Relaxed structures from a DFT study of Ti at the coincidence interface of Ir(111) with Ti-terminated TiN(111)

They can include metastable forms and reference structures, such as a clean host or a free molecule. Learned potentials proposed many of the starting structures, and made any amorphous part.

A periodic cell (Ir95N39Ti53), relaxed in r2SCAN with the first 42 atoms held:
187
Lattice="10.8748 0 0 -5.4374 9.4178 0 5.4374 -3.1393 22.7769" pbc="T T T"
N 8.325 -2.415 18.509
N 11.258 -1.698 18.538
N 14.237 -1.001 18.509
N 6.295 -0.256 18.518
N 9.211 0.513 18.538
N 12.149 1.181 18.538
N 10.056 3.412 18.509
N 2.066 4.091 18.518
N 7.945 5.579 18.518
N -0.002 6.277 18.484
N 4.222 1.892 18.575
N 7.121 2.71 18.575
N 4.963 4.812 18.575
Ti 12.946 -2.128 19.702
Ti 5.066 -1.48 19.694
Ti 7.995 -0.733 19.702
Ti 10.873 -0.001 19.678
Ti 2.955 0.66 19.691
Ti 5.984 1.402 19.691
Ti 8.822 2.229 19.691
Ti 11.678 2.857 19.702
Ti 3.658 3.531 19.691
Ti 6.664 4.481 19.691
Ti 9.62 5.127 19.694
Ti 1.621 5.767 19.694
Ti 4.53 6.526 19.691
Ir 9.544 -0.803 21.832
Ir 12.232 -0.751 21.832
Ir 10.843 1.551 21.832
Ir -0.002 6.277 21.841
Ir 4.015 -0.765 21.875
Ir 6.721 -0.771 21.879
Ir 8.104 1.493 21.891
Ir 2.676 1.65 21.891
Ir 9.526 3.86 21.875
Ir 1.407 3.979 21.879
Ir 8.178 6.206 21.879
Ir 2.766 6.319 21.875
Ir 5.526 6.272 21.891
Ir 5.365 1.597 22.014
Ir 6.806 3.848 22.014
Ir 4.136 3.97 22.014
Ir -0.025 1.556 1.38
Ir 2.7 1.569 1.365
Ir 5.458 1.571 1.373
Ir 8.16 1.556 1.365
Ir -1.411 3.921 1.403
Ir 1.322 3.896 1.4
Ir 4.065 3.902 1.363
Ir 6.778 3.946 1.364
Ir 2.738 6.243 1.406
Ir -2.729 6.326 1.4
Ir -0.004 6.285 1.442
Ir 5.441 6.292 1.369
Ir 1.398 8.613 1.398
Ir 4.095 8.62 1.381
Ir -4.081 8.658 1.38
Ir -1.343 8.671 1.403
Ir 1.353 0.795 3.593
Ir 4.08 0.804 3.6
Ir 6.793 0.787 3.599
Ir 9.504 0.78 3.594
Ir -0.025 3.132 3.6
Ir 2.7 3.144 3.574
Ir 5.433 3.137 3.596
Ir 8.145 3.142 3.577
Ir -1.376 5.498 3.61
Ir 1.358 5.482 3.608
Ir 4.086 5.48 3.6
Ir 6.791 5.494 3.598
Ir 0.005 7.846 3.59
Ir 2.73 7.838 3.602
Ir 5.442 7.849 3.593
Ir -2.72 7.873 3.602
Ir 2.723 0.008 5.819
Ir 5.449 0.022 5.824
Ir 8.162 0.009 5.815
Ir 10.871 0.006 5.823
Ir 1.357 2.346 5.808
Ir 4.088 2.343 5.835
Ir 6.78 2.351 5.844
Ir 9.5 2.36 5.812
Ir -0.014 4.702 5.808
Ir 2.712 4.685 5.808
Ir 5.424 4.701 5.826
Ir 8.133 4.715 5.808
Ir -1.365 7.08 5.798
Ir 1.358 7.065 5.796
Ir 4.071 7.061 5.82
Ir 6.781 7.074 5.817
Ir 4.111 -0.751 8.005
Ir 6.832 -0.773 7.999
Ir 9.52 -0.798 8.043
Ir 12.245 -0.759 8.045
Ir 2.736 1.571 8.039
Ir 8.142 1.58 8.034
Ir 10.852 1.571 8.045
Ir 1.34 3.886 8.006
Ir 4.076 3.898 8.026
Ir 6.764 3.93 8.026
Ir 9.463 3.944 8.011
Ir 2.714 6.239 8.011
Ir -0.009 6.289 7.968
Ir 5.422 6.261 8.045
Ir 8.125 6.314 8.006
Ti 5.456 1.579 8.075
Ir 1.295 5.458 10.167
Ir -1.381 5.572 10.168
Ir 0.06 7.839 10.165
Ir 4.144 0.784 10.307
Ir 6.861 0.754 10.318
Ir -0.094 3.148 10.285
Ir 2.68 3.099 10.306
Ir 8.119 3.205 10.3
Ir 4.02 5.445 10.312
Ir 6.778 5.563 10.321
Ir 2.751 7.775 10.292
Ir -2.675 7.929 10.296
Ir 5.462 7.872 10.342
Ir 1.329 0.807 10.363
Ir 9.515 0.753 10.351
Ir 5.436 3.155 10.35
Ti 4.891 -1.416 12.497
Ti 7.925 -0.671 12.502
Ti 10.874 -0.005 12.507
Ti 2.873 0.726 12.488
Ti 5.793 1.482 12.482
Ti 8.8 2.124 12.483
Ti 0.9 2.884 12.493
Ti 3.806 3.643 12.502
Ti 6.697 4.288 12.5
Ti 9.648 4.935 12.493
Ti 1.779 5.874 12.496
Ti 4.635 6.549 12.483
Ti 7.49 7.183 12.494
N 9.598 -1.187 13.648
N 12.536 -0.518 13.648
N 10.487 1.693 13.647
N 0.472 4.599 13.611
N -1.688 6.702 13.613
N 1.216 7.518 13.609
N 4.578 0.246 13.664
N 7.507 0.995 13.671
N 2.545 2.408 13.675
N 5.436 3.138 13.7
N 8.365 3.834 13.666
N 3.369 5.321 13.673
N 6.255 6.001 13.68
Ti 6.263 -0.234 14.84
Ti 2.1 4.105 14.848
Ti 7.945 5.538 14.846
Ti 0 6.275 14.809
Ti 11.276 -1.7 14.87
Ti 3.33 -0.982 14.856
Ti 9.203 0.497 14.87
Ti 12.139 1.197 14.869
Ti 4.188 1.92 14.859
Ti 7.109 2.66 14.857
Ti 10.051 3.372 14.853
Ti 5.01 4.824 14.863
Ti 2.926 7.016 14.854
N 12.956 -2.189 16.088
N 5.015 -1.455 16.073
N 7.938 -0.713 16.085
N 10.873 -0.003 16.093
N 2.932 0.708 16.099
N 5.857 1.45 16.111
N 8.789 2.183 16.098
N 11.724 2.895 16.087
N 3.765 3.613 16.112
N 6.686 4.344 16.112
N 9.624 5.068 16.075
N 1.669 5.797 16.074
N 4.584 6.518 16.1
Ti 6.685 -1.928 17.324
Ti 9.605 -1.2 17.317
Ti 12.544 -0.501 17.317
Ti 4.609 0.229 17.34
Ti 7.541 0.976 17.332
Ti 10.47 1.695 17.315
Ti 2.51 2.393 17.331
Ti 8.365 3.874 17.341
Ti 0.425 4.587 17.325
Ti 3.332 5.305 17.342
Ti 6.256 6.042 17.332
Ti 9.197 6.749 17.327
Ti 5.436 3.137 17.378

A periodic cell (Ir95N39Ti53), relaxed in r2SCAN with the first 42 atoms held:
187
Lattice="10.8748 0 0 -5.4374 9.4178 0 5.4374 -3.1393 22.7769" pbc="T T T"
N 8.325 -2.415 18.509
N 11.258 -1.698 18.538
N 14.237 -1.001 18.509
N 6.295 -0.256 18.518
N 9.211 0.513 18.538
N 12.149 1.181 18.538
N 10.056 3.412 18.509
N 2.066 4.091 18.518
N 7.945 5.579 18.518
N -0.002 6.277 18.484
N 4.222 1.892 18.575
N 7.121 2.71 18.575
N 4.963 4.812 18.575
Ti 12.946 -2.128 19.702
Ti 5.066 -1.48 19.694
Ti 7.995 -0.733 19.702
Ti 10.873 -0.001 19.678
Ti 2.955 0.66 19.691
Ti 5.984 1.402 19.691
Ti 8.822 2.229 19.691
Ti 11.678 2.857 19.702
Ti 3.658 3.531 19.691
Ti 6.664 4.481 19.691
Ti 9.62 5.127 19.694
Ti 1.621 5.767 19.694
Ti 4.53 6.526 19.691
Ir 9.544 -0.803 21.832
Ir 12.232 -0.751 21.832
Ir 10.843 1.551 21.832
Ir -0.002 6.277 21.841
Ir 4.015 -0.765 21.875
Ir 6.721 -0.771 21.879
Ir 8.104 1.493 21.891
Ir 2.676 1.65 21.891
Ir 9.526 3.86 21.875
Ir 1.407 3.979 21.879
Ir 8.178 6.206 21.879
Ir 2.766 6.319 21.875
Ir 5.526 6.272 21.891
Ir 5.365 1.597 22.014
Ir 6.806 3.848 22.014
Ir 4.136 3.97 22.014
Ir -0.025 1.556 1.377
Ir 2.701 1.568 1.373
Ir 5.458 1.568 1.364
Ir 8.161 1.554 1.367
Ir -1.401 3.921 1.407
Ir 1.319 3.897 1.397
Ir 4.063 3.901 1.363
Ir 6.777 3.942 1.366
Ir 2.738 6.241 1.406
Ir -2.725 6.328 1.4
Ir 0 6.279 1.443
Ir 5.44 6.292 1.369
Ir 1.398 8.612 1.4
Ir 4.095 8.619 1.381
Ir -4.08 8.658 1.379
Ir -1.34 8.669 1.403
Ir 1.354 0.793 3.593
Ir 4.076 0.803 3.6
Ir 6.795 0.785 3.598
Ir 9.51 0.777 3.594
Ir -0.034 3.137 3.58
Ir 2.714 3.132 3.599
Ir 5.445 3.145 3.568
Ir 8.137 3.135 3.597
Ir -1.373 5.497 3.612
Ir 1.362 5.477 3.612
Ir 4.087 5.478 3.6
Ir 6.793 5.497 3.597
Ir 2.733 7.833 3.6
Ir 5.444 7.848 3.593
Ir -2.72 7.858 3.582
Ir 0.004 7.859 3.612
Ir 2.717 0.017 5.831
Ir 5.446 0.01 5.816
Ir 8.17 0.008 5.816
Ir 10.877 0.002 5.821
Ir 1.362 2.334 5.822
Ir 4.067 2.338 5.84
Ir 6.791 2.364 5.814
Ir 9.512 2.358 5.808
Ir -0.011 4.693 5.8
Ir 2.714 4.678 5.818
Ir 5.425 4.701 5.817
Ir 8.135 4.721 5.818
Ir -1.373 7.08 5.798
Ir 1.364 7.057 5.804
Ir 4.079 7.057 5.821
Ir 6.787 7.079 5.809
Ir 4.113 -0.751 8.005
Ir 6.832 -0.784 8.003
Ir 9.528 -0.805 8.044
Ir 12.24 -0.754 8.04
Ir 5.456 1.575 8.024
Ir 8.144 1.581 8.043
Ir 10.845 1.567 8.038
Ir 1.339 3.878 8.004
Ir 4.066 3.887 8.025
Ir 6.766 3.933 8.03
Ir 9.479 3.938 8.01
Ir 2.716 6.223 8.012
Ir -0.005 6.279 7.969
Ir 5.423 6.26 8.044
Ir 8.13 6.322 8.003
Ti 2.721 1.555 8.096
Ir 1.294 5.445 10.181
Ir -1.375 5.569 10.165
Ir 0.067 7.819 10.176
Ir 4.162 0.764 10.311
Ir 6.856 0.761 10.315
Ir -0.079 3.138 10.289
Ir 2.67 3.098 10.321
Ir 5.425 3.132 10.345
Ir 8.13 3.202 10.295
Ir 4.022 5.438 10.31
Ir 6.779 5.556 10.302
Ir 2.752 7.769 10.281
Ir -2.672 7.933 10.288
Ir 9.511 0.746 10.353
Ir 1.315 0.798 10.352
Ir 5.46 7.864 10.356
Ti 4.892 -1.416 12.499
Ti 7.916 -0.664 12.494
Ti 10.87 -0.008 12.509
Ti 2.872 0.744 12.479
Ti 5.81 1.476 12.498
Ti 8.796 2.124 12.484
Ti 0.894 2.885 12.508
Ti 3.818 3.646 12.499
Ti 6.688 4.287 12.489
Ti 9.649 4.934 12.491
Ti 1.776 5.881 12.498
Ti 4.632 6.552 12.484
Ti 7.487 7.187 12.491
N 9.598 -1.185 13.647
N 12.534 -0.518 13.646
N 10.483 1.693 13.649
N 0.471 4.601 13.615
N -1.689 6.704 13.61
N 1.213 7.522 13.611
N 4.574 0.251 13.658
N 7.509 0.996 13.678
N 2.543 2.415 13.681
N 5.434 3.139 13.701
N 8.364 3.836 13.662
N 3.368 5.324 13.672
N 6.253 6.002 13.674
Ti 6.261 -0.234 14.846
Ti 2.101 4.109 14.847
Ti 7.943 5.54 14.841
Ti -0.003 6.275 14.809
Ti 11.276 -1.701 14.87
Ti 3.329 -0.977 14.851
Ti 9.198 0.499 14.867
Ti 12.14 1.196 14.867
Ti 4.185 1.923 14.861
Ti 7.111 2.666 14.859
Ti 10.049 3.373 14.857
Ti 5.01 4.827 14.862
Ti 2.924 7.021 14.855
N 12.956 -2.187 16.085
N 5.013 -1.454 16.073
N 7.938 -0.712 16.087
N 10.873 -0.002 16.092
N 2.932 0.709 16.099
N 5.856 1.451 16.111
N 8.789 2.184 16.099
N 11.724 2.895 16.087
N 3.765 3.616 16.113
N 6.686 4.346 16.111
N 9.622 5.069 16.074
N 1.669 5.799 16.075
N 4.584 6.519 16.099
Ti 6.684 -1.928 17.325
Ti 9.605 -1.199 17.317
Ti 12.545 -0.501 17.318
Ti 4.609 0.23 17.342
Ti 7.541 0.976 17.331
Ti 10.469 1.695 17.317
Ti 2.508 2.395 17.331
Ti 8.365 3.875 17.341
Ti 0.425 4.588 17.326
Ti 3.333 5.307 17.342
Ti 6.256 6.043 17.331
Ti 9.197 6.75 17.325
Ti 5.435 3.138 17.378

A periodic cell (Ir95N39Ti53), relaxed in r2SCAN with the first 42 atoms held:
187
Lattice="10.8748 0 0 -5.4374 9.4178 0 5.4374 -3.1393 22.7769" pbc="T T T"
N 8.325 -2.415 18.509
N 11.258 -1.698 18.538
N 14.237 -1.001 18.509
N 6.295 -0.256 18.518
N 9.211 0.513 18.538
N 12.149 1.181 18.538
N 10.056 3.412 18.509
N 2.066 4.091 18.518
N 7.945 5.579 18.518
N -0.002 6.277 18.484
N 4.222 1.892 18.575
N 7.121 2.71 18.575
N 4.963 4.812 18.575
Ti 12.946 -2.128 19.702
Ti 5.066 -1.48 19.694
Ti 7.995 -0.733 19.702
Ti 10.873 -0.001 19.678
Ti 2.955 0.66 19.691
Ti 5.984 1.402 19.691
Ti 8.822 2.229 19.691
Ti 11.678 2.857 19.702
Ti 3.658 3.531 19.691
Ti 6.664 4.481 19.691
Ti 9.62 5.127 19.694
Ti 1.621 5.767 19.694
Ti 4.53 6.526 19.691
Ir 9.544 -0.803 21.832
Ir 12.232 -0.751 21.832
Ir 10.843 1.551 21.832
Ir -0.002 6.277 21.841
Ir 4.015 -0.765 21.875
Ir 6.721 -0.771 21.879
Ir 8.104 1.493 21.891
Ir 2.676 1.65 21.891
Ir 9.526 3.86 21.875
Ir 1.407 3.979 21.879
Ir 8.178 6.206 21.879
Ir 2.766 6.319 21.875
Ir 5.526 6.272 21.891
Ir 5.365 1.597 22.014
Ir 6.806 3.848 22.014
Ir 4.136 3.97 22.014
Ir -0.021 1.558 1.381
Ir 2.702 1.571 1.365
Ir 5.457 1.572 1.363
Ir 8.158 1.556 1.367
Ir -1.405 3.928 1.406
Ir 1.32 3.899 1.4
Ir 4.064 3.903 1.367
Ir 6.778 3.946 1.366
Ir 2.739 6.242 1.407
Ir -2.727 6.325 1.399
Ir -0.001 6.279 1.44
Ir 5.442 6.292 1.369
Ir 1.397 8.612 1.398
Ir 4.095 8.619 1.381
Ir -4.08 8.658 1.377
Ir -1.341 8.67 1.409
Ir 1.342 0.801 3.572
Ir 4.081 0.798 3.601
Ir 6.809 0.793 3.571
Ir 9.508 0.778 3.593
Ir -0.023 3.134 3.601
Ir 2.715 3.135 3.598
Ir 5.435 3.136 3.596
Ir 8.136 3.137 3.601
Ir -1.375 5.486 3.591
Ir 1.358 5.485 3.612
Ir 4.088 5.483 3.598
Ir 6.794 5.499 3.598
Ir 2.729 7.84 3.602
Ir -2.718 7.873 3.6
Ir 0.002 7.862 3.61
Ir 5.444 7.85 3.593
Ir 2.728 -0.002 5.83
Ir 5.434 -0.002 5.84
Ir 8.16 0.01 5.808
Ir 10.876 0.005 5.812
Ir 1.352 2.335 5.809
Ir 4.078 2.34 5.826
Ir 6.795 2.357 5.818
Ir 9.508 2.358 5.82
Ir -0.018 4.707 5.8
Ir 2.71 4.687 5.816
Ir 5.429 4.709 5.825
Ir 8.14 4.727 5.809
Ir -1.367 7.088 5.812
Ir 1.362 7.064 5.802
Ir 4.075 7.067 5.819
Ir 6.787 7.08 5.815
Ti 4.109 -0.764 8.044
Ir 6.839 -0.781 7.995
Ir 9.523 -0.801 8.044
Ir 12.238 -0.763 8.037
Ir 2.736 1.566 8.044
Ir 5.452 1.578 8.025
Ir 8.14 1.583 8.044
Ir 10.855 1.568 8.043
Ir 1.334 3.891 8.005
Ir 4.074 3.896 8.033
Ir 6.775 3.941 8.034
Ir 9.471 3.955 8.01
Ir 2.714 6.238 8.006
Ir -0.007 6.29 7.966
Ir 5.43 6.273 8.043
Ir 8.131 6.324 8.001
Ir 1.299 5.457 10.175
Ir -1.373 5.589 10.173
Ir 0.069 7.833 10.172
Ir 1.342 0.8 10.349
Ir 4.14 0.787 10.312
Ir 6.842 0.763 10.308
Ir 9.512 0.754 10.343
Ir 2.667 3.112 10.317
Ir -0.086 3.153 10.285
Ir 8.13 3.217 10.299
Ir 4.027 5.448 10.293
Ir 6.78 5.564 10.318
Ir 2.758 7.771 10.289
Ir -2.659 7.934 10.288
Ir 5.437 3.149 10.354
Ir 5.465 7.87 10.357
Ti 4.873 -1.402 12.493
Ti 7.919 -0.669 12.495
Ti 10.872 -0.009 12.507
Ti 2.874 0.722 12.498
Ti 5.813 1.477 12.496
Ti 8.801 2.123 12.481
Ti 0.904 2.882 12.495
Ti 3.818 3.645 12.494
Ti 6.693 4.284 12.496
Ti 9.644 4.931 12.493
Ti 1.779 5.869 12.496
Ti 4.631 6.549 12.484
Ti 7.482 7.177 12.487
N 9.596 -1.188 13.645
N 12.531 -0.52 13.647
N 10.486 1.691 13.646
N 0.472 4.598 13.61
N -1.69 6.699 13.61
N 1.209 7.517 13.601
N 4.576 0.253 13.668
N 7.508 0.995 13.675
N 2.547 2.41 13.678
N 5.438 3.136 13.705
N 8.366 3.832 13.667
N 3.37 5.321 13.67
N 6.258 6.003 13.678
Ti 6.261 -0.238 14.841
Ti 2.103 4.105 14.846
Ti 7.943 5.536 14.846
Ti -0.002 6.275 14.806
Ti 11.276 -1.699 14.866
Ti 3.329 -0.984 14.852
Ti 9.201 0.497 14.866
Ti 12.139 1.196 14.871
Ti 4.188 1.922 14.864
Ti 7.113 2.663 14.862
Ti 10.053 3.371 14.853
Ti 5.011 4.825 14.862
Ti 2.926 7.018 14.855
N 12.956 -2.189 16.087
N 5.013 -1.457 16.073
N 7.938 -0.714 16.085
N 10.872 -0.003 16.093
N 2.932 0.707 16.099
N 5.858 1.449 16.112
N 8.791 2.182 16.099
N 11.725 2.894 16.087
N 3.765 3.615 16.112
N 6.686 4.344 16.113
N 9.623 5.068 16.073
N 1.669 5.798 16.073
N 4.584 6.518 16.099
Ti 6.684 -1.928 17.324
Ti 9.604 -1.201 17.316
Ti 12.545 -0.502 17.318
Ti 4.609 0.23 17.341
Ti 7.542 0.974 17.33
Ti 10.468 1.694 17.316
Ti 2.509 2.395 17.333
Ti 8.366 3.875 17.342
Ti 0.425 4.587 17.324
Ti 3.332 5.306 17.341
Ti 6.256 6.041 17.331
Ti 9.197 6.75 17.327
Ti 5.436 3.138 17.378

A periodic cell (Ir95N39Ti53), relaxed in r2SCAN with the first 42 atoms held:
187
Lattice="10.8748 0 0 -5.4374 9.4178 0 5.4374 -3.1393 22.7769" pbc="T T T"
N 8.325 -2.415 18.509
N 11.258 -1.698 18.538
N 14.237 -1.001 18.509
N 6.295 -0.256 18.518
N 9.211 0.513 18.538
N 12.149 1.181 18.538
N 10.056 3.412 18.509
N 2.066 4.091 18.518
N 7.945 5.579 18.518
N -0.002 6.277 18.484
N 4.222 1.892 18.575
N 7.121 2.71 18.575
N 4.963 4.812 18.575
Ti 12.946 -2.128 19.702
Ti 5.066 -1.48 19.694
Ti 7.995 -0.733 19.702
Ti 10.873 -0.001 19.678
Ti 2.955 0.66 19.691
Ti 5.984 1.402 19.691
Ti 8.822 2.229 19.691
Ti 11.678 2.857 19.702
Ti 3.658 3.531 19.691
Ti 6.664 4.481 19.691
Ti 9.62 5.127 19.694
Ti 1.621 5.767 19.694
Ti 4.53 6.526 19.691
Ir 9.544 -0.803 21.832
Ir 12.232 -0.751 21.832
Ir 10.843 1.551 21.832
Ir -0.002 6.277 21.841
Ir 4.015 -0.765 21.875
Ir 6.721 -0.771 21.879
Ir 8.104 1.493 21.891
Ir 2.676 1.65 21.891
Ir 9.526 3.86 21.875
Ir 1.407 3.979 21.879
Ir 8.178 6.206 21.879
Ir 2.766 6.319 21.875
Ir 5.526 6.272 21.891
Ir 5.365 1.597 22.014
Ir 6.806 3.848 22.014
Ir 4.136 3.97 22.014
Ir -0.026 1.56 1.377
Ir 2.699 1.568 1.367
Ir 5.46 1.568 1.367
Ir 8.161 1.557 1.364
Ir -1.406 3.924 1.405
Ir 1.316 3.9 1.399
Ir 4.064 3.904 1.369
Ir 6.781 3.946 1.367
Ir 2.737 6.243 1.404
Ir -2.726 6.325 1.401
Ir -0.003 6.279 1.442
Ir 5.442 6.293 1.366
Ir 1.398 8.612 1.397
Ir 4.095 8.621 1.385
Ir -4.081 8.657 1.377
Ir -1.342 8.668 1.405
Ir 1.361 0.8 3.57
Ir 4.077 0.801 3.599
Ir 6.788 0.792 3.576
Ir 9.508 0.775 3.592
Ir -0.023 3.13 3.602
Ir 2.712 3.139 3.597
Ir 5.434 3.139 3.594
Ir 8.137 3.133 3.6
Ir -1.375 5.499 3.611
Ir 1.363 5.485 3.611
Ir 4.089 5.469 3.574
Ir 6.789 5.499 3.598
Ir 2.735 7.838 3.602
Ir -2.725 7.87 3.602
Ir 0.008 7.859 3.611
Ir 5.438 7.851 3.595
Ir 2.71 0.008 5.812
Ir 5.457 0.012 5.809
Ir 8.176 0.001 5.821
Ir 10.859 -0.003 5.832
Ir 1.351 2.335 5.809
Ir 4.078 2.348 5.827
Ir 6.796 2.358 5.814
Ir 9.508 2.35 5.817
Ir -0.009 4.701 5.804
Ir 2.72 4.695 5.807
Ir 5.421 4.715 5.818
Ir 8.131 4.721 5.816
Ir -1.37 7.083 5.805
Ir 1.373 7.067 5.804
Ir 4.075 7.078 5.834
Ir 6.772 7.081 5.818
Ir 4.111 -0.755 8.01
Ir 6.849 -0.785 8.001
Ir 12.228 -0.764 8.042
Ir 2.721 1.569 8.044
Ir 5.462 1.579 8.03
Ir 8.15 1.583 8.039
Ir 10.844 1.571 8.039
Ir 1.336 3.895 8.005
Ir 4.073 3.91 8.03
Ir 6.775 3.936 8.03
Ir 9.471 3.942 8.009
Ir 2.717 6.236 8.004
Ir -0.002 6.282 7.967
Ir 5.422 6.274 8.041
Ir 8.126 6.32 8.003
Ti 9.523 -0.797 8.089
Ir 1.29 5.451 10.181
Ir -1.377 5.567 10.163
Ir 0.061 7.821 10.171
Ir 1.313 0.796 10.348
Ir 4.148 0.77 10.3
Ir 6.863 0.756 10.307
Ir 9.507 0.762 10.339
Ir 2.662 3.105 10.303
Ir 5.437 3.143 10.337
Ir -0.095 3.151 10.297
Ir 8.13 3.207 10.308
Ir 4.025 5.455 10.303
Ir 6.785 5.557 10.312
Ir 2.74 7.763 10.298
Ir -2.67 7.924 10.295
Ir 5.487 7.858 10.37
Ti 4.894 -1.412 12.494
Ti 7.925 -0.657 12.502
Ti 10.872 -0.011 12.513
Ti 2.876 0.726 12.48
Ti 5.804 1.474 12.489
Ti 8.8 2.13 12.488
Ti 0.9 2.883 12.496
Ti 3.813 3.642 12.489
Ti 6.688 4.286 12.491
Ti 9.645 4.935 12.492
Ti 1.768 5.868 12.507
Ti 4.623 6.549 12.495
Ti 7.489 7.181 12.499
N 12.534 -0.52 13.647
N 10.487 1.693 13.646
N 0.471 4.598 13.614
N -1.688 6.704 13.611
N 1.215 7.521 13.607
N 9.596 -1.186 13.652
N 4.576 0.25 13.664
N 7.508 0.997 13.676
N 2.546 2.409 13.674
N 5.435 3.135 13.698
N 8.364 3.833 13.666
N 3.367 5.319 13.671
N 6.252 6 13.678
Ti 6.261 -0.237 14.843
Ti 2.103 4.104 14.847
Ti 7.941 5.536 14.844
Ti -0.004 6.276 14.81
Ti 11.276 -1.701 14.87
Ti 3.328 -0.98 14.853
Ti 9.202 0.498 14.87
Ti 12.141 1.195 14.868
Ti 4.186 1.922 14.86
Ti 7.111 2.662 14.859
Ti 10.054 3.372 14.854
Ti 5.009 4.823 14.861
Ti 2.923 7.018 14.856
N 12.956 -2.189 16.087
N 5.013 -1.455 16.075
N 7.938 -0.713 16.087
N 10.873 -0.003 16.093
N 2.933 0.708 16.099
N 5.857 1.45 16.111
N 8.79 2.184 16.099
N 11.725 2.894 16.087
N 3.765 3.614 16.112
N 6.685 4.344 16.112
N 9.622 5.068 16.074
N 1.668 5.797 16.075
N 4.583 6.517 16.1
Ti 6.684 -1.928 17.326
Ti 9.605 -1.2 17.317
Ti 12.545 -0.501 17.318
Ti 4.609 0.23 17.34
Ti 7.541 0.975 17.332
Ti 10.469 1.695 17.317
Ti 2.509 2.394 17.331
Ti 8.366 3.875 17.341
Ti 0.425 4.588 17.325
Ti 3.332 5.305 17.341
Ti 6.257 6.041 17.331
Ti 9.197 6.749 17.326
Ti 5.436 3.137 17.377
